Relaxed structures: I4/mcm Pt3Ge(101) on Pm-3m ErMg(110)

4 cells of Pt3Ge(101) on 5 of ErMg(110), with [010] along [1-10]; the film is strained by −3.4% and −3.9% in the plane and +5.5% along its normal. The learned potential PET-MAD placed the film on the substrate, for up to three pairs of terminations. DFT then relaxed up to 6 Å on each side of the interface, with the rest of the substrate held and the rest of the film rigid, and the same atoms of each slab alone.

The interface (25 Er, 24 Ge, 25 Mg and 72 Pt atoms), relaxed in r2SCAN+rVV10:
146
Lattice="0 5.3012 0 -18.7426 0 0 0 0 40.32" pbc="T T F"
Mg -16.87 2.641 7.34
Mg -13.121 2.641 7.34
Mg -9.373 2.641 7.34
Mg -5.624 2.641 7.34
Mg -1.876 2.641 7.34
Er -14.995 5.29 7.494
Er -11.246 5.29 7.494
Er -7.498 5.29 7.494
Er -3.749 5.29 7.494
Er -0.001 5.29 7.494
Er -14.999 2.649 10.029
Er -11.251 2.649 10.029
Er -7.502 2.649 10.029
Er -3.754 2.649 10.029
Er -0.005 2.649 10.029
Mg -16.868 0 10.113
Mg -13.12 0 10.113
Mg -9.371 0 10.113
Mg -5.622 0 10.113
Mg -1.874 0 10.113
Er -14.994 0 12.763
Er -11.246 0 12.763
Er -7.497 0 12.763
Er -3.748 0 12.763
Er 0 0 12.763
Mg -16.868 2.651 12.763
Mg -13.12 2.651 12.763
Mg -9.371 2.651 12.763
Mg -5.623 2.651 12.763
Mg -1.874 2.651 12.763
Er -18.711 2.627 15.264
Er -11.224 2.65 15.402
Er -3.737 2.645 15.352
Er -7.493 2.657 15.402
Mg -9.295 0.002 15.549
Er -14.981 2.63 15.454
Mg -16.812 5.282 15.532
Mg -13.182 5.283 15.537
Mg -1.902 5.292 15.482
Mg -5.632 0.01 15.59
Mg -1.724 2.501 17.878
Mg -17.013 2.501 17.972
Mg -5.598 2.696 17.994
Mg -13.088 2.679 18.074
Er -0.022 5.168 18.14
Er -11.306 0.073 18.154
Mg -9.211 2.861 18.215
Er -3.771 0.035 18.437
Er -15.03 5.222 18.545
Er -7.474 0.228 18.614
Pt -15.09 2.534 19.843
Pt -3.38 2.72 19.805
Pt -10.961 2.206 19.947
Pt -1.554 0.751 20.184
Pt -17.425 1.118 20.238
Pt -0.746 3.403 20.18
Pt -5.729 4.002 20.203
Pt -12.828 4.16 20.236
Pt -5.647 1.369 20.356
Pt -10.144 4.83 20.443
Ge -17.178 3.9 20.573
Ge -13.113 1.259 20.802
Pt -8.396 1.561 20.925
Ge -7.965 4.025 21.091
Ge -3.536 4.923 21.224
Pt -15.147 5.086 21.366
Ge -0.124 1.342 22.374
Pt -12.062 2.659 22.616
Pt -2.753 2.851 22.61
Pt -16.35 2.881 22.696
Pt -11.725 0.009 22.824
Pt -6.89 2.76 22.94
Pt -0.144 3.695 23.006
Pt -2.139 0.257 23.118
Pt -4.791 0.982 23.088
Ge -9.672 1.216 23.173
Pt -9.579 3.652 23.168
Pt -7.478 0.117 23.27
Ge -14.113 3.83 23.312
Pt -16.926 0.265 23.391
Pt -14.24 1.237 23.399
Ge -4.786 3.768 23.512
Ge -1.547 3.725 25.075
Ge -6.26 1.109 25.314
Pt -8.421 2.213 25.337
Pt -17.851 2.253 25.261
Ge -10.978 3.736 25.279
Pt -11.019 1.296 25.42
Pt -15.698 3.933 25.396
Pt -13.085 4.867 25.365
Pt -3.651 4.884 25.42
Ge -15.742 1.163 25.463
Pt -1.637 1.35 25.531
Pt -6.349 3.934 25.503
Pt -13.55 2.263 25.824
Pt -4.178 2.263 25.824
Pt -18.235 4.913 25.824
Pt -8.864 4.913 25.824
Pt -14.848 0.289 27.578
Pt -5.476 0.289 27.578
Pt -10.162 2.939 27.578
Pt -0.791 2.939 27.578
Pt -17.373 1.259 27.978
Pt -8.002 1.259 27.978
Ge -12.716 1.402 28.033
Ge -3.345 1.402 28.033
Pt -12.688 3.909 27.978
Pt -3.317 3.909 27.978
Ge -17.402 4.052 28.033
Ge -8.03 4.052 28.033
Pt -10.58 0.303 28.068
Pt -1.209 0.303 28.068
Pt -15.266 2.954 28.068
Pt -5.895 2.954 28.068
Pt -14.053 1.355 30.149
Pt -4.682 1.355 30.149
Pt -11.464 2.315 30.058
Pt -2.093 2.315 30.058
Pt -18.739 4.005 30.149
Pt -9.367 4.005 30.149
Pt -16.15 4.966 30.058
Pt -6.779 4.966 30.058
Ge -18.724 1.169 30.186
Ge -9.352 1.169 30.186
Ge -14.038 3.819 30.186
Ge -4.667 3.819 30.186
Pt -16.605 2.293 30.593
Pt -7.233 2.293 30.593
Pt -11.919 4.944 30.593
Pt -2.548 4.944 30.593
Pt -17.899 0.403 32.399
Pt -8.527 0.403 32.399
Pt -13.213 3.053 32.399
Pt -3.842 3.053 32.399
Pt -11.082 1.338 32.619
Pt -1.711 1.338 32.619
Pt -15.768 3.989 32.619
Pt -6.397 3.989 32.619
Pt -13.704 0.433 32.737
Pt -4.332 0.433 32.737
Pt -18.389 3.083 32.737
Pt -9.018 3.083 32.737
Ge -15.802 1.568 32.95
Ge -6.431 1.568 32.95
Ge -11.117 4.219 32.95
Ge -1.745 4.219 32.95

The strained slab of I4/mcm Pt3Ge(101) alone (24 Ge and 72 Pt atoms), relaxed in r2SCAN+rVV10:
96
Lattice="0 5.3012 0 -18.7426 0 0 0 0 25.6" pbc="T T F"
Ge -12.754 1.004 6.59
Ge -3.382 1.005 6.59
Ge -17.44 3.655 6.591
Ge -8.068 3.655 6.59
Pt -14.829 2.16 6.767
Pt -5.458 2.161 6.767
Pt -10.144 4.811 6.767
Pt -0.773 4.811 6.767
Pt -17.454 1.264 6.919
Pt -8.083 1.264 6.919
Pt -12.768 3.914 6.92
Pt -3.397 3.915 6.919
Pt -10.676 2.184 7.014
Pt -1.304 2.184 7.014
Pt -15.362 4.835 7.016
Pt -5.99 4.835 7.015
Pt -11.734 0.196 9.004
Pt -2.363 0.197 9.004
Pt -16.42 2.848 9.003
Pt -7.048 2.847 9.004
Ge -9.583 1.327 9.09
Ge -0.212 1.328 9.091
Ge -14.268 3.978 9.092
Ge -4.897 3.978 9.091
Pt -14.302 1.13 9.343
Pt -4.931 1.13 9.343
Pt -9.616 3.78 9.343
Pt -0.245 3.781 9.343
Pt -16.87 0.158 9.486
Pt -7.499 0.158 9.486
Pt -12.184 2.808 9.486
Pt -2.813 2.809 9.486
Pt -17.864 2.203 11.411
Pt -8.493 2.203 11.411
Pt -13.179 4.853 11.411
Pt -3.808 4.853 11.411
Ge -15.702 1.118 11.491
Ge -6.331 1.118 11.491
Ge -11.016 3.769 11.491
Ge -1.645 3.769 11.492
Pt -11.034 1.223 11.565
Pt -1.662 1.223 11.565
Pt -15.719 3.873 11.565
Pt -6.348 3.873 11.565
Pt -13.553 2.225 11.916
Pt -4.182 2.225 11.916
Pt -18.239 4.876 11.916
Pt -8.868 4.876 11.916
Pt -14.851 0.251 13.67
Pt -5.48 0.251 13.67
Pt -10.166 2.902 13.67
Pt -0.794 2.902 13.67
Pt -17.377 1.221 14.07
Pt -8.006 1.221 14.07
Ge -12.72 1.364 14.125
Ge -3.348 1.364 14.125
Pt -12.691 3.872 14.07
Pt -3.32 3.872 14.07
Ge -17.405 4.015 14.125
Ge -8.034 4.015 14.125
Pt -10.584 0.266 14.16
Pt -1.212 0.266 14.16
Pt -15.269 2.916 14.16
Pt -5.898 2.916 14.16
Pt -14.056 1.317 16.241
Pt -4.685 1.317 16.241
Pt -11.468 2.278 16.151
Pt -2.096 2.278 16.151
Pt -9.371 3.968 16.241
Pt 0 3.968 16.241
Pt -16.154 4.928 16.151
Pt -6.782 4.928 16.151
Ge -18.727 1.131 16.278
Ge -9.356 1.131 16.278
Ge -14.042 3.782 16.278
Ge -4.67 3.782 16.278
Pt -16.608 2.255 16.685
Pt -7.237 2.255 16.685
Pt -11.922 4.906 16.685
Pt -2.551 4.906 16.685
Pt -17.902 0.365 18.491
Pt -8.531 0.365 18.491
Pt -13.217 3.016 18.491
Pt -3.845 3.016 18.491
Pt -11.086 1.3 18.711
Pt -1.714 1.3 18.711
Pt -15.771 3.951 18.711
Pt -6.4 3.951 18.711
Pt -13.707 0.395 18.829
Pt -4.336 0.395 18.829
Pt -18.393 3.046 18.829
Pt -9.021 3.046 18.829
Ge -15.806 1.531 19.042
Ge -6.434 1.531 19.042
Ge -11.12 4.181 19.042
Ge -1.749 4.181 19.042
